Relaxed point defects in CsGaSe2 (C2/c)

Each is one defect in a periodic cell, named by the atoms that it adds and removes. Nearby atoms may have rearranged, and its site needn't be the most stable one. Unless it was free, the lattice is the bulk crystal's, which may come from another functional.

Ga in place of one Se atom (Cs16Ga17Se31, charge +3), loosely relaxed in r2SCAN+rVV10:
64
Lattice="0 -11.0189 0 -11.0191 0 0.0047 2.7534 0 -16.5959" pbc="T T T"
Se -3.427 -8.953 -15.256
Se 2.081 -3.446 -15.284
Se -0.689 -6.204 -15.216
Se -6.194 -0.704 -15.194
Cs 2.056 -8.951 -14.907
Cs -6.207 -6.199 -14.86
Cs -3.441 -3.454 -14.903
Cs -0.683 -0.687 -14.861
Ga -4.79 -10.311 -13.763
Ga -2.08 -7.593 -13.759
Ga 0.718 -4.796 -13.788
Ga -7.598 -2.1 -13.76
Se -0.604 -8.967 -12.473
Se -6.29 -8.945 -12.497
Se -8.942 -6.28 -12.486
Se -3.471 -6.118 -12.492
Se -6.112 -3.467 -12.478
Se -0.763 -3.419 -12.509
Se -3.422 -0.78 -12.486
Se 2.057 -0.601 -12.493
Ga -2.09 -10.312 -11.176
Ga -4.811 -7.603 -11.187
Ga -7.597 -4.808 -11.174
Ga 0.71 -2.08 -11.191
Cs -0.714 -6.173 -10.194
Cs -8.954 -8.954 -10.08
Cs -3.421 -3.469 -10.14
Cs -6.189 -0.702 -10.137
Se -3.464 -8.964 -9.682
Se -6.21 -6.22 -9.728
Se -8.947 -3.431 -9.683
Se -0.677 -0.683 -9.732
Se 0.543 -7.415 -7.106
Se -4.682 -2.197 -7.097
Se -2.108 -4.846 -6.951
Cs -4.727 -7.473 -6.756
Cs 0.493 -2.253 -6.8
Cs -2.088 -10.337 -6.742
Cs -7.579 -4.833 -6.738
Ga -0.77 -6.128 -5.445
Ga -3.389 -3.51 -5.442
Ga -9.48 -8.391 -5.295
Ga -5.651 -1.196 -5.289
Ga -7.794 -10.538 -5.23
Se 0.682 -10.362 -4.29
Se -7.614 -2.069 -4.28
Se -4.852 -10.292 -4.23
Se -7.548 -7.611 -4.237
Se -2.166 -7.593 -4.167
Se -4.843 -4.912 -4.16
Se 0.678 -4.729 -4.158
Se -1.981 -2.074 -4.152
Ga -0.735 -8.885 -2.777
Ga -8.997 -6.179 -2.818
Ga -6.134 -3.479 -2.771
Ga -3.424 -0.726 -2.814
Cs -4.82 -7.569 -1.605
Cs -2.077 -4.831 -1.644
Cs -10.32 -2.05 -1.607
Cs -7.585 -10.336 -1.487
Se -2.058 -10.34 -1.401
Se -10.278 -7.627 -1.368
Se -7.589 -4.817 -1.405
Se -4.872 -2.007 -1.365

Ga in place of one Se atom (Cs16Ga17Se31, charge -1), relaxed in r2SCAN+rVV10:
64
Lattice="0 -11.0189 0 -11.0191 0 0.0047 2.7534 0 -16.5959" pbc="T T T"
Se -0.975 -5.985 -15.299
Se 1.932 -3.313 -15.326
Se -3.399 -9.02 -15.231
Cs 2.23 -9.276 -15.067
Se -6.119 -0.776 -15.103
Cs -6.039 -6.338 -15.001
Cs -0.693 -0.687 -14.851
Cs -3.541 -3.38 -14.807
Ga -2.084 -7.511 -13.822
Ga -4.746 -10.331 -13.669
Ga 0.664 -4.807 -13.694
Ga -7.656 -2.189 -13.739
Ga -8.844 -6.579 -12.832
Se -0.485 -8.793 -12.519
Se -6.355 -3.74 -12.477
Se -6.244 -8.934 -12.429
Se -3.469 -6.122 -12.436
Se -0.854 -3.304 -12.387
Se -3.31 -0.715 -12.368
Se -8.934 -0.627 -12.411
Ga -1.951 -10.179 -11.122
Ga -4.812 -7.555 -11.066
Ga 0.692 -2.059 -11.076
Ga -7.957 -5.09 -11.025
Cs -6.209 -0.781 -10.096
Cs -8.849 -8.919 -9.956
Cs -0.638 -6.074 -10.048
Cs -3.554 -3.491 -10.012
Se -3.354 -8.884 -9.628
Se -6.138 -6.2 -9.558
Se -0.588 -0.522 -9.643
Se -8.983 -3.354 -9.513
Se 0.673 -7.576 -6.957
Se -4.821 -2.058 -6.951
Se -7.582 -10.337 -6.908
Se -2.081 -4.817 -6.912
Cs -2.086 -10.337 -6.574
Cs -4.822 -7.596 -6.617
Cs -7.579 -4.82 -6.579
Cs 0.637 -2.042 -6.601
Ga -8.979 -8.938 -5.466
Ga -0.687 -6.211 -5.469
Ga -3.47 -3.43 -5.46
Ga -6.198 -0.712 -5.465
Se -2.168 -7.56 -4.155
Se -10.323 -10.419 -4.144
Se -4.855 -10.258 -4.14
Se -7.499 -7.598 -4.142
Se -4.818 -4.909 -4.147
Se 0.658 -4.736 -4.148
Se -7.672 -2.06 -4.149
Se -1.997 -2.091 -4.129
Ga -0.687 -8.936 -2.876
Ga -8.985 -6.22 -2.865
Ga -6.182 -3.422 -2.854
Ga -3.492 -0.729 -2.851
Cs -7.579 -10.359 -1.676
Cs -4.83 -7.589 -1.662
Cs -2.089 -4.835 -1.669
Cs -10.313 -2.067 -1.641
Se -2.093 -10.331 -1.444
Se -10.349 -7.581 -1.376
Se -7.586 -4.82 -1.428
Se -4.847 -2.069 -1.341

Ga in place of one Se atom (Cs16Ga17Se31, charge -3), loosely relaxed in r2SCAN+rVV10:
64
Lattice="0 -11.0189 0 -11.0191 0 0.0047 2.7534 0 -16.5959" pbc="T T T"
Se -3.485 -8.939 -15.283
Se 2.05 -3.423 -15.286
Se -0.705 -6.188 -15.205
Se -6.179 -0.671 -15.224
Cs 2.066 -8.963 -14.91
Cs -6.2 -6.211 -14.876
Cs -3.447 -3.458 -14.912
Cs -0.69 -0.688 -14.874
Ga -4.804 -10.299 -13.8
Ga -2.107 -7.6 -13.788
Ga 0.7 -4.777 -13.809
Ga -7.586 -2.089 -13.797
Se -0.614 -8.953 -12.455
Se -6.271 -8.949 -12.455
Se 2.065 -6.266 -12.503
Se -6.13 -3.495 -12.475
Se -0.769 -3.426 -12.459
Se -3.416 -0.757 -12.5
Se 2.054 -0.622 -12.454
Se -3.471 -6.133 -12.425
Ga -2.078 -10.321 -11.139
Ga -4.811 -7.616 -11.101
Ga -7.609 -4.82 -11.138
Ga 0.711 -2.088 -11.125
Cs -6.128 -0.765 -10.065
Cs -9.017 -8.894 -10.002
Cs -0.692 -6.195 -9.994
Cs -3.448 -3.463 -9.94
Se -6.24 -6.237 -9.673
Se -0.738 -0.731 -9.69
Se -3.423 -8.971 -9.63
Se -8.965 -3.471 -9.639
Ga -7.822 -10.586 -7.336
Se 0.65 -7.514 -6.953
Se -4.737 -2.086 -6.953
Se -2.1 -4.86 -6.852
Cs 0.581 -2.163 -6.551
Cs -2.004 -10.304 -6.496
Cs -4.888 -7.647 -6.527
Cs -7.555 -4.766 -6.501
Ga -8.801 -9.084 -5.679
Ga -6.272 -0.481 -5.694
Ga -0.655 -6.24 -5.443
Ga -3.478 -3.412 -5.444
Se -7.607 -1.999 -4.153
Se -10.318 -10.37 -4.103
Se -4.784 -10.269 -4.089
Se -7.531 -7.567 -4.112
Se -2.148 -7.548 -4.08
Se -4.81 -4.889 -4.087
Se 0.665 -4.75 -4.081
Se -1.992 -2.097 -4.07
Ga -0.667 -8.968 -2.801
Ga -8.964 -6.237 -2.791
Ga -6.233 -3.39 -2.824
Ga -3.472 -0.708 -2.779
Cs -7.569 -10.325 -1.822
Cs -4.833 -7.565 -1.715
Cs -2.077 -4.824 -1.729
Cs -10.281 -2.042 -1.733
Se -2.073 -10.349 -1.298
Se -10.36 -7.559 -1.277
Se -7.6 -4.817 -1.315
Se -4.82 -2.086 -1.28

Ga in place of one Se atom (Cs16Ga17Se31, charge +2, atomic moments summing to 0.6 μB), loosely relaxed in r2SCAN+rVV10:
64
Lattice="0 -11.0189 0 -11.0191 0 0.0047 2.7534 0 -16.5959" pbc="T T T"
Se -0.867 -6.247 -15.303
Se -3.465 -9 -15.249
Cs -3.571 -3.348 -15.091
Se -6.271 -0.682 -15.149
Cs 2.051 -8.913 -15.002
Cs -5.963 -6.347 -15.012
Cs -0.782 -0.544 -14.987
Se 2.296 -3.888 -14.811
Ga 0.175 -4.701 -13.892
Ga -4.857 -10.282 -13.728
Ga -2.168 -7.63 -13.733
Ga -7.542 -2.064 -13.619
Se -1.051 -3.24 -12.568
Se -0.555 -8.89 -12.471
Se -3.447 -0.724 -12.457
Se 2.044 -0.593 -12.455
Se -6.334 -8.87 -12.438
Se -3.457 -6.088 -12.444
Ga 2.028 -5.565 -12.421
Se -5.86 -3.289 -12.361
Ga 0.614 -2.054 -11.27
Ga -2.046 -10.284 -11.165
Ga -4.73 -7.64 -11.152
Ga -7.091 -4.73 -11.01
Se -9.192 -3.855 -10.069
Cs -8.96 -8.926 -9.897
Cs -0.924 -6.35 -9.882
Cs -6.122 -0.564 -9.929
Cs -3.342 -3.358 -9.822
Se -0.661 -0.69 -9.73
Se -3.428 -9.002 -9.632
Se -6.061 -6.272 -9.589
Se -7.592 -10.363 -6.905
Se 0.681 -7.6 -6.935
Se -2.068 -4.85 -6.88
Se -4.859 -2.1 -6.93
Cs 0.713 -2.12 -6.645
Cs -2.062 -10.365 -6.535
Cs -4.794 -7.628 -6.534
Cs -7.597 -4.847 -6.541
Ga -8.979 -8.976 -5.447
Ga -0.67 -6.241 -5.434
Ga -3.472 -3.452 -5.446
Ga -6.208 -0.734 -5.437
Se -1.973 -2.11 -4.157
Se -10.323 -10.46 -4.142
Se -4.837 -10.285 -4.143
Se -7.504 -7.616 -4.15
Se -2.146 -7.596 -4.133
Se -4.812 -4.937 -4.14
Se 0.677 -4.747 -4.148
Se -7.679 -2.089 -4.129
Ga -0.662 -8.971 -2.858
Ga -8.981 -6.24 -2.866
Ga -6.176 -3.448 -2.859
Ga -3.448 -0.736 -2.867
Cs -4.855 -7.624 -1.754
Cs -7.593 -10.369 -1.733
Cs -2.051 -4.848 -1.724
Cs -10.362 -2.115 -1.649
Se -2.056 -10.36 -1.408
Se -10.328 -7.599 -1.359
Se -7.583 -4.844 -1.426
Se -4.79 -2.102 -1.368

Ga in place of one Se atom (Cs16Ga17Se31, charge -2, atomic moments summing to 0.3 μB), relaxed in r2SCAN+rVV10:
64
Lattice="0 -11.0189 0 -11.0191 0 0.0047 2.7534 0 -16.5959" pbc="T T T"
Se -3.461 -8.942 -15.265
Se 2.05 -3.433 -15.266
Se -0.709 -6.191 -15.207
Se -6.202 -0.69 -15.207
Cs 2.06 -8.966 -14.939
Cs -6.196 -6.21 -14.9
Cs -3.45 -3.456 -14.933
Cs -0.683 -0.692 -14.903
Ga -4.8 -10.313 -13.767
Ga -2.102 -7.591 -13.762
Ga 0.689 -4.788 -13.768
Ga -7.598 -2.091 -13.763
Se -0.622 -8.966 -12.481
Se -6.276 -8.939 -12.47
Se 2.065 -6.278 -12.5
Se -3.467 -6.121 -12.452
Se -6.121 -3.493 -12.498
Se -0.779 -3.423 -12.456
Se -3.408 -0.781 -12.506
Se 2.048 -0.615 -12.471
Ga -2.09 -10.323 -11.152
Ga -7.605 -4.817 -11.153
Ga -4.81 -7.604 -11.123
Ga 0.709 -2.082 -11.128
Cs -6.127 -0.768 -10.078
Cs -9.024 -8.877 -10.016
Cs -0.703 -6.194 -9.976
Cs -3.443 -3.451 -9.913
Se -6.206 -6.194 -9.698
Se -8.959 -3.472 -9.653
Se -0.709 -0.696 -9.703
Se -3.435 -8.965 -9.649
Ga -7.732 -10.491 -7.324
Se 0.651 -7.526 -6.94
Se -4.77 -2.091 -6.934
Se -2.091 -4.844 -6.847
Cs 0.646 -2.111 -6.551
Cs -2.037 -10.311 -6.499
Cs -4.891 -7.65 -6.545
Cs -7.566 -4.783 -6.5
Ga -8.819 -9.075 -5.637
Ga -6.317 -0.547 -5.634
Ga -0.656 -6.237 -5.443
Ga -3.48 -3.409 -5.443
Se -10.321 -10.388 -4.098
Se -4.821 -10.275 -4.098
Se -7.523 -7.574 -4.097
Se -2.155 -7.553 -4.092
Se -4.796 -4.903 -4.086
Se 0.662 -4.746 -4.082
Se -7.629 -2.053 -4.106
Se -1.99 -2.097 -4.073
Ga -0.668 -8.959 -2.822
Ga -8.963 -6.231 -2.802
Ga -6.201 -3.414 -2.816
Ga -3.478 -0.7 -2.805
Cs -7.576 -10.326 -1.791
Cs -4.836 -7.581 -1.714
Cs -2.074 -4.825 -1.72
Cs -10.311 -2.053 -1.712
Se -2.071 -10.335 -1.326
Se -10.356 -7.569 -1.294
Se -7.581 -4.819 -1.325
Se -4.817 -2.082 -1.29

Ga in place of one Cs atom (Cs15Ga17Se32, charge +2), loosely relaxed in r2SCAN+rVV10:
64
Lattice="0 -11.0189 0 -11.0191 0 0.0047 2.7534 0 -16.5959" pbc="T T T"
Se -3.417 -8.983 -15.358
Se 2.045 -3.426 -15.365
Se -0.689 -6.207 -15.251
Se -6.2 -0.698 -15.252
Cs 2.184 -8.843 -15.077
Cs -3.592 -3.596 -15.083
Cs -0.678 -0.686 -14.987
Ga -4.759 -10.317 -13.906
Ga -2.077 -7.653 -13.9
Ga 0.703 -4.757 -13.908
Ga -7.642 -2.091 -13.9
Ga -6.198 -6.201 -12.574
Se -0.629 -8.885 -12.458
Se -6.199 -8.82 -12.504
Se -8.819 -6.21 -12.508
Se -3.583 -6.208 -12.506
Se -6.203 -3.586 -12.492
Se -0.749 -3.518 -12.475
Se -3.517 -0.747 -12.471
Se -8.881 -0.64 -12.466
Ga -2.041 -10.362 -11.214
Ga 0.663 -2.049 -11.221
Ga -4.577 -7.828 -10.988
Ga -7.829 -4.592 -10.988
Cs -9.015 -9.025 -9.937
Se -6.201 -6.209 -9.894
Cs -0.696 -6.2 -9.924
Cs -3.384 -3.387 -9.94
Cs -6.201 -0.698 -9.92
Se -0.689 -0.7 -9.751
Se -3.32 -9.087 -9.529
Se -9.085 -3.333 -9.53
Se 0.689 -7.58 -7.006
Se -4.793 -2.042 -6.986
Se -7.559 -10.313 -6.947
Se -2.074 -4.803 -6.949
Cs -4.822 -7.562 -6.595
Cs -7.56 -4.805 -6.556
Cs -2.05 -10.359 -6.461
Cs 0.66 -2.023 -6.526
Ga -8.967 -8.928 -5.491
Ga -0.676 -6.216 -5.507
Ga -3.455 -3.412 -5.473
Ga -6.164 -0.689 -5.485
Se -10.31 -10.393 -4.167
Se -4.826 -10.239 -4.16
Se -7.487 -7.574 -4.206
Se -2.147 -7.568 -4.2
Se -4.807 -4.889 -4.185
Se 0.681 -4.734 -4.225
Se -7.642 -2.044 -4.199
Se -1.99 -2.083 -4.133
Ga -0.647 -8.895 -2.87
Ga -8.974 -6.209 -2.909
Ga -6.191 -3.427 -2.878
Ga -3.476 -0.706 -2.844
Cs -7.604 -10.3 -1.803
Cs -4.839 -7.534 -1.771
Cs -2.043 -4.857 -1.808
Cs -10.287 -2.084 -1.772
Se -7.594 -4.824 -1.467
Se -2.054 -10.308 -1.433
Se -10.31 -7.534 -1.394
Se -4.843 -2.071 -1.361

Ga in place of one Cs atom (Cs15Ga17Se32, charge +1, atomic moments summing to 0.6 μB), relaxed in r2SCAN+rVV10:
64
Lattice="0 -11.0189 0 -11.0191 0 0.0047 2.7534 0 -16.5959" pbc="T T T"
Se -3.406 -8.978 -15.299
Se 2.056 -3.423 -15.302
Se -0.679 -6.2 -15.208
Se -6.192 -0.694 -15.207
Cs 2.15 -8.877 -15.052
Cs -3.545 -3.553 -15.063
Cs -0.679 -0.69 -14.937
Ga -4.772 -10.298 -13.829
Ga -2.084 -7.62 -13.822
Ga 0.731 -4.778 -13.828
Ga -7.608 -2.101 -13.818
Ga -6.19 -6.202 -13.522
Se -6.241 -8.792 -12.534
Se -8.787 -6.256 -12.534
Se -3.59 -6.146 -12.535
Se -6.138 -3.607 -12.528
Se -0.744 -3.488 -12.457
Se -3.484 -0.75 -12.454
Se -8.9 -0.626 -12.451
Se -0.615 -8.908 -12.445
Ga -2.068 -10.324 -11.17
Ga 0.705 -2.075 -11.174
Ga -4.763 -7.619 -11.003
Ga -7.618 -4.78 -11.003
Cs -8.969 -8.976 -9.95
Cs -0.689 -6.193 -9.973
Cs -3.416 -3.418 -9.954
Cs -6.192 -0.685 -9.971
Se -0.681 -0.69 -9.723
Se -3.409 -8.982 -9.611
Se -6.191 -6.2 -9.631
Se -8.972 -3.419 -9.612
Se 0.675 -7.582 -6.991
Se -4.814 -2.052 -6.975
Se -7.575 -10.329 -6.938
Se -2.082 -4.812 -6.94
Cs -4.825 -7.576 -6.575
Cs 0.669 -2.052 -6.593
Cs -2.07 -10.347 -6.534
Cs -7.572 -4.809 -6.53
Ga -8.977 -8.937 -5.486
Ga -0.689 -6.22 -5.495
Ga -3.463 -3.416 -5.471
Ga -6.179 -0.696 -5.476
Se 0.693 -10.408 -4.175
Se -7.499 -7.585 -4.187
Se -2.155 -7.571 -4.177
Se -4.81 -4.893 -4.166
Se 0.665 -4.74 -4.2
Se -7.657 -2.042 -4.172
Se -4.841 -10.244 -4.15
Se -1.987 -2.082 -4.145
Ga -0.655 -8.912 -2.864
Ga -8.982 -6.215 -2.889
Ga -6.199 -3.43 -2.864
Ga -3.475 -0.712 -2.855
Cs -7.61 -10.3 -1.76
Cs -2.048 -4.846 -1.762
Cs -4.848 -7.541 -1.726
Cs -10.306 -2.083 -1.725
Se -2.066 -10.322 -1.432
Se -10.32 -7.55 -1.381
Se -7.599 -4.829 -1.446
Se -4.838 -2.068 -1.363
